Relaxed crystal structures

Na2UTe2O10 (C2/m), relaxed in r2SCAN:
{"group": "C2/m", "cell": {"a": 12.559, "b": 3.894, "c": 8.565, "beta": 91.88}, "sites": [["Na", "4i", 0.282, 0, 0.2128], ["U", "2a", 0, 0, 0], ["Te", "4i", 0.4337, 0, 0.6477], ["O", "4i", 0.0486, 0, 0.3109], ["O", "4i", 0.1435, 0, 0.9816], ["O", "4i", 0.2943, 0, 0.693], ["O", "4i", 0.416, 0, 0.422], ["O", "4i", 0.4997, 0, 0.8544]]}

NaTe2O6 (C2/m), relaxed in r2SCAN:
{"group": "C2/m", "cell": {"a": 12.808, "b": 7.285, "c": 7.338, "beta": 125.73}, "sites": [["Na", "4f", 0.25, 0.25, 0.5], ["Te", "2a", 0, 0, 0], ["Te", "2c", 0, 0, 0.5], ["Te", "4e", 0.25, 0.25, 0], ["O", "4i", 0.9182, 0, 0.6504], ["O", "4i", 0.3142, 0, 0.0673], ["O", "8j", 0.1183, 0.1948, 0.6844], ["O", "8j", 0.1397, 0.2024, 0.0889]]}

NaTe2O6 (C2/m), relaxed in PBEsol:
{"group": "C2/m", "cell": {"a": 12.817, "b": 7.32, "c": 7.359, "beta": 125.65}, "sites": [["Na", "4f", 0.25, 0.25, 0.5], ["Te", "2a", 0, 0, 0], ["Te", "2c", 0, 0, 0.5], ["Te", "4e", 0.25, 0.25, 0], ["O", "4i", 0.9193, 0, 0.6548], ["O", "4i", 0.3164, 0, 0.0693], ["O", "8j", 0.1201, 0.196, 0.6812], ["O", "8j", 0.1371, 0.2015, 0.0863]]}

Na2Te4O11 (Imm2), relaxed in r2SCAN:
{"group": "Imm2", "cell": {"a": 7.091, "b": 7.365, "c": 10.469}, "sites": [["Na", "4c", 0.2543, 0, 0.5], ["Te", "4c", 0.2548, 0, 0.0052], ["Te", "4d", 0, 0.2503, 0.254], ["O", "2a", 0, 0, 0.9378], ["O", "2a", 0, 0, 0.3172], ["O", "2b", 0, 0.5, 0.1895], ["O", "8e", 0.1887, 0.2084, 0.1262], ["O", "8e", 0.3011, 0.2131, 0.8742]]}

NaUTeO6 (C2/m), relaxed in r2SCAN:
{"group": "C2/m", "cell": {"a": 13.089, "b": 7.975, "c": 7.498, "beta": 124.56}, "sites": [["Na", "4f", 0.25, 0.25, 0.5], ["Te", "2a", 0, 0, 0], ["Te", "2c", 0, 0, 0.5], ["U", "4e", 0.25, 0.25, 0], ["O", "4i", 0.9305, 0, 0.6681], ["O", "4i", 0.3097, 0, 0.0602], ["O", "8j", 0.1189, 0.173, 0.675], ["O", "8j", 0.1386, 0.1886, 0.0957]]}

NaUTeO6 (Cm), no spin, relaxed in r2SCAN:
{"group": "Cm", "cell": {"a": 13.225, "b": 8.021, "c": 7.449, "beta": 124.28}, "sites": [["Na", "4b", 0.25, 0.2323, 0.5], ["Te", "2a", 0.0278, 0, 0.0061], ["Te", "2a", 0.0186, 0, 0.4976], ["U", "4b", 0.2675, 0.2483, -0.005], ["O", "2a", 0.958, 0, 0.6798], ["O", "2a", 0.0996, 0, 0.348], ["O", "2a", 0.3233, 0, 0.0633], ["O", "2a", 0.7133, 0, 0.9395], ["O", "4b", 0.1329, 0.1743, 0.6724], ["O", "4b", 0.9016, 0.1699, 0.3187], ["O", "4b", 0.1498, 0.1773, 0.0913], ["O", "4b", 0.8684, 0.2155, 0.8882]]}

NaTeO3 (Ima2), relaxed in r2SCAN:
{"group": "Ima2", "cell": {"a": 7.503, "b": 9.352, "c": 8.967}, "sites": [["Na", "4a", 0, 0, 0.75], ["Na", "4b", 0.25, 0.2755, -0.1127], ["Te", "4a", 0, 0, 0.1245], ["Te", "4b", 0.25, 0.7433, 0.8778], ["O", "4b", 0.25, 0.055, 0.1305], ["O", "4b", 0.25, 0.6214, 0.2283], ["O", "8c", 0.0226, 0.8593, -0.0297], ["O", "8c", 0.0293, 0.8578, 0.2764]]}

SrTe2O6 (Ima2), relaxed in r2SCAN:
{"group": "Ima2", "cell": {"a": 7.512, "b": 8.409, "c": 9.92}, "sites": [["Sr", "4b", 0.25, 0.3057, 0], ["Te", "4a", 0, 0, 0.2098], ["Te", "4b", 0.25, 0.7541, 0.9565], ["O", "4b", 0.25, 0.0693, 0.2107], ["O", "4b", 0.25, 0.5765, 0.0608], ["O", "8c", 0.0307, 0.8424, 0.074], ["O", "8c", 0.0309, 0.8417, 0.3459]]}

NaTe2O6 (P2), relaxed in r2SCAN:
{"group": "P2", "cell": {"a": 5.214, "b": 9.577, "c": 5.127, "beta": 91.07}, "sites": [["Na", "1a", 0, 0, 0], ["Na", "1c", 0.5, 0.5215, 0], ["Te", "1b", 0, 0.3227, 0.5], ["Te", "1b", 0, 0.6724, 0.5], ["Te", "1d", 0.5, 0.1557, 0.5], ["Te", "1d", 0.5, 0.8386, 0.5], ["O", "2e", 0.3808, 0.9956, 0.2866], ["O", "2e", 0.8116, 0.1709, 0.2996], ["O", "2e", 0.8122, 0.8263, 0.3026], ["O", "2e", 0.8591, 0.5411, 0.2757], ["O", "2e", 0.312, 0.7059, 0.2851], ["O", "2e", 0.328, 0.2846, 0.2759]]}

NaTe2O6 (P1), relaxed in r2SCAN:
{"group": "P1", "cell": {"a": 5.21, "b": 9.486, "c": 5.183, "alpha": 94.1, "beta": 92.17, "gamma": 86.16}, "sites": [["Na", "1a", 0, 0, 0], ["Na", "1a", 0.533, 0.5145, -0.0323], ["Te", "1a", 0.9721, 0.3229, 0.5217], ["Te", "1a", 0.0374, 0.6609, 0.4617], ["Te", "1a", 0.484, 0.1514, 0.5235], ["Te", "1a", 0.5176, 0.8295, 0.4825], ["O", "1a", 0.3802, 0.9883, 0.2901], ["O", "1a", 0.6239, 0.9878, 0.713], ["O", "1a", 0.7838, 0.1683, 0.3175], ["O", "1a", 0.1666, 0.1698, 0.7138], ["O", "1a", 0.8269, 0.8135, 0.2819], ["O", "1a", 0.2089, 0.8185, 0.6744], ["O", "1a", 0.9093, 0.5209, 0.2336], ["O", "1a", 0.1983, 0.5316, 0.674], ["O", "1a", 0.34, 0.6947, 0.253], ["O", "1a", 0.7244, 0.6945, 0.6785], ["O", "1a", 0.2809, 0.2755, 0.3058], ["O", "1a", 0.6379, 0.2793, 0.7606]]}
